Relaxed structures: P42/mnm TaO2(100) on Pca21 ZrO2(210)

4 cells of TaO2(100) on 1 of ZrO2(210), with [010] along [001]; the film is strained by +2.8% and +0.0% in the plane and −2.1% along its normal. The learned potential PET-MAD placed the film on the substrate, for up to three pairs of terminations. DFT then relaxed up to 6 Å on each side of the interface, with the rest of the substrate held and the rest of the film rigid, and the same atoms of each slab alone.

The interface (104 O, 20 Ta and 32 Zr atoms), relaxed in r2SCAN+rVV10:
156
Lattice="5.0854 0 0 0 11.4182 0 0 0 44.8" pbc="T T F"
O 1.183 0.812 6.903
O 0.908 6.383 6.92
Zr 0.156 10.696 7.574
Zr 2.077 5.038 7.737
O 1.365 9.082 7.711
O 0.933 3.413 7.89
O 3.963 8.962 7.888
O 3.45 3.358 7.984
O 3.495 0.03 8.296
Zr 2.285 1.734 8.338
Zr 0.126 7.461 8.443
O 3.485 6.183 8.631
Zr 2.652 9.583 9.316
O 0.988 5.552 9.448
O 0.963 10.987 9.392
Zr 4.877 3.674 9.588
O 1.147 2.076 10.027
O 1.335 8.084 10.141
O 3.71 1.989 10.242
O 3.888 8.02 10.339
O 3.226 4.455 10.651
Zr 2.62 6.39 10.679
Zr 5.037 0.492 10.985
O 3.323 10.703 10.953
O 0.657 3.892 11.678
Zr 2.471 2.771 11.753
Zr 0.025 8.291 12.02
O 0.736 10.186 12.024
O 1.272 6.563 12.333
O 1.272 1.2 12.513
O 3.814 6.478 12.496
O 3.814 1.115 12.676
O 3.252 8.909 12.959
Zr 2.551 10.823 12.985
O 3.252 3.834 13.289
Zr 0.008 4.964 13.273
Zr 2.551 7.206 14.074
O 0.709 8.336 14.058
Zr 0.008 1.347 14.362
O 0.709 3.261 14.388
O 1.272 11.055 14.671
O 3.814 10.97 14.835
O 1.272 5.692 14.851
O 3.814 5.607 15.014
O 3.252 1.983 15.297
Zr 2.551 3.897 15.323
O 3.252 8.326 15.627
Zr 0.008 9.456 15.611
Zr 2.551 0.28 16.413
O 0.709 1.41 16.396
Zr 0.008 5.839 16.7
O 0.709 7.753 16.727
O 1.272 4.129 17.009
O 3.814 4.044 17.173
O 1.272 10.184 17.189
O 3.814 10.099 17.353
O 3.252 6.475 17.635
Zr 2.551 8.389 17.662
Zr 0.008 2.53 17.949
O 3.252 1.4 17.965
O 0.709 5.902 18.735
Zr 2.551 4.772 18.751
Zr 0.008 10.331 19.038
O 0.709 0.827 19.065
O 1.272 8.621 19.347
O 1.272 3.258 19.527
O 3.814 8.536 19.511
O 3.79 3.111 19.804
Zr 2.465 1.463 20.043
O 3.445 11.066 20.151
Zr 5.075 6.957 20.316
O 3.293 5.8 20.382
O 0.883 10.445 21
Zr 2.563 9.178 21.085
O 0.811 5.227 21.316
O 1.037 1.703 21.5
Zr 5.029 3.408 21.478
O 1.337 7.687 21.643
O 3.655 1.729 22.279
O 3.804 7.594 22.304
Zr 5.026 0.086 22.408
Zr 2.405 6.025 22.406
O 3.315 10.306 22.647
O 3.584 4.342 22.869
O 0.941 3.502 23.464
O 0.636 9.664 23.549
O 1.204 0.74 23.817
O 0.902 6.306 23.79
Zr 2.519 2.348 23.982
Zr 4.904 7.978 24.337
Zr 2.287 10.468 24.388
Zr 4.89 4.757 24.65
O 3.62 6.377 25.097
O 3.397 0.661 25.168
O 3.538 3.458 25.435
O 3.51 9.12 25.389
O 1.171 7.874 25.944
O 1.533 2.167 26.109
O 1.18 4.913 26.094
O 1.471 10.621 26.273
Ta 2.462 6.395 26.89
Ta 2.494 0.727 26.992
Ta 2.386 3.729 27.125
Ta 2.378 8.997 27.127
O 3.539 10.645 27.914
O 3.522 2.124 27.961
O 3.663 4.982 27.966
O 3.642 7.75 27.991
O 1.051 0.688 28.34
O 1.09 6.378 28.385
O 0.995 3.499 28.47
O 0.979 9.209 28.482
Ta 4.983 10.748 29.419
Ta 4.998 2.002 29.453
Ta 5.024 5.054 29.463
Ta 5.02 7.689 29.47
O 3.89 3.512 30.447
O 3.89 9.241 30.439
O 3.824 0.655 30.48
O 3.847 6.353 30.511
O 1.304 2.108 30.835
O 1.336 4.906 30.838
O 1.309 10.646 30.814
O 1.325 7.835 30.856
Ta 2.444 0.667 31.861
Ta 2.444 3.521 31.861
Ta 2.444 6.376 31.861
Ta 2.444 9.231 31.861
O 3.505 2.094 32.962
O 3.505 4.949 32.962
O 3.505 7.803 32.962
O 3.505 10.658 32.962
O 1.013 0.66 33.274
O 1.013 3.515 33.274
O 1.013 6.369 33.274
O 1.013 9.224 33.274
Ta 4.967 2.089 34.276
Ta 4.967 4.944 34.276
Ta 4.967 7.798 34.276
Ta 4.967 10.653 34.276
O 3.894 0.662 35.405
O 3.894 3.516 35.405
O 3.894 6.371 35.405
O 3.894 9.226 35.405
O 1.214 2.096 35.834
O 1.214 4.951 35.834
O 1.214 7.806 35.834
O 1.214 10.66 35.834
Ta 2.435 0.671 36.633
Ta 2.435 3.525 36.633
Ta 2.435 6.38 36.633
Ta 2.435 9.234 36.633
O 2.752 2.096 37.906
O 2.752 4.951 37.906
O 2.752 7.806 37.906
O 2.752 10.66 37.906

The strained slab of P42/mnm TaO2(100) alone (40 O and 20 Ta atoms), relaxed in r2SCAN+rVV10:
60
Lattice="5.0854 0 0 0 11.4182 0 0 0 25.6" pbc="T T F"
O 2.385 4.923 6.706
O 2.384 10.632 6.707
O 1.897 2.075 7.007
O 1.898 7.784 7.006
Ta 2.535 0.595 8.044
Ta 2.535 6.303 8.044
Ta 2.425 3.583 8.096
Ta 2.425 9.291 8.096
O 3.689 2.125 8.8
O 3.689 7.834 8.801
O 3.739 4.871 8.918
O 3.738 10.58 8.918
O 1.076 0.654 9.271
O 0.993 3.543 9.342
O 1.076 6.364 9.271
O 0.993 9.252 9.342
Ta 5.025 2.001 10.408
Ta 5.033 5.064 10.45
Ta 5.025 7.71 10.408
Ta 5.033 10.773 10.45
O 3.924 3.524 11.402
O 3.924 9.234 11.402
O 3.844 0.702 11.451
O 3.844 6.411 11.451
O 1.355 2.15 11.757
O 1.382 4.905 11.769
O 1.355 7.859 11.757
O 1.382 10.615 11.769
Ta 2.465 0.671 12.832
Ta 2.465 3.525 12.832
Ta 2.465 6.38 12.832
Ta 2.465 9.234 12.832
O 3.526 2.098 13.933
O 3.526 4.952 13.933
O 3.526 7.807 13.933
O 3.526 10.661 13.933
O 1.033 0.664 14.245
O 1.033 3.518 14.245
O 1.033 6.373 14.245
O 1.033 9.227 14.245
Ta 4.987 2.093 15.246
Ta 4.987 4.947 15.246
Ta 4.987 7.802 15.246
Ta 4.987 10.656 15.246
O 3.914 0.666 16.376
O 3.914 3.52 16.376
O 3.914 6.375 16.376
O 3.914 9.229 16.376
O 1.235 2.1 16.805
O 1.235 4.955 16.805
O 1.235 7.809 16.805
O 1.235 10.664 16.805
Ta 2.455 0.674 17.603
Ta 2.455 3.529 17.603
Ta 2.455 6.383 17.603
Ta 2.455 9.238 17.603
O 2.773 2.1 18.877
O 2.773 4.954 18.877
O 2.773 7.809 18.877
O 2.773 10.664 18.877
